Relaxed crystal structures

Sr3Fe3NbSi2O14 (P321), relaxed in r2SCAN+U:
{"group": "P321", "cell": {"a": 8.321, "c": 5.141}, "sites": [["Sr", "3e", 0.4302, 0, 0], ["Fe", "3f", 0.7519, 0, 0.5], ["Nb", "1a", 0, 0, 0], ["Si", "2d", "1/3", "2/3", 0.4605], ["O", "2d", "1/3", "2/3", 0.7718], ["O", "6g", 0.0842, 0.2188, 0.7689], ["O", "6g", 0.1669, 0.6923, 0.3289]]}
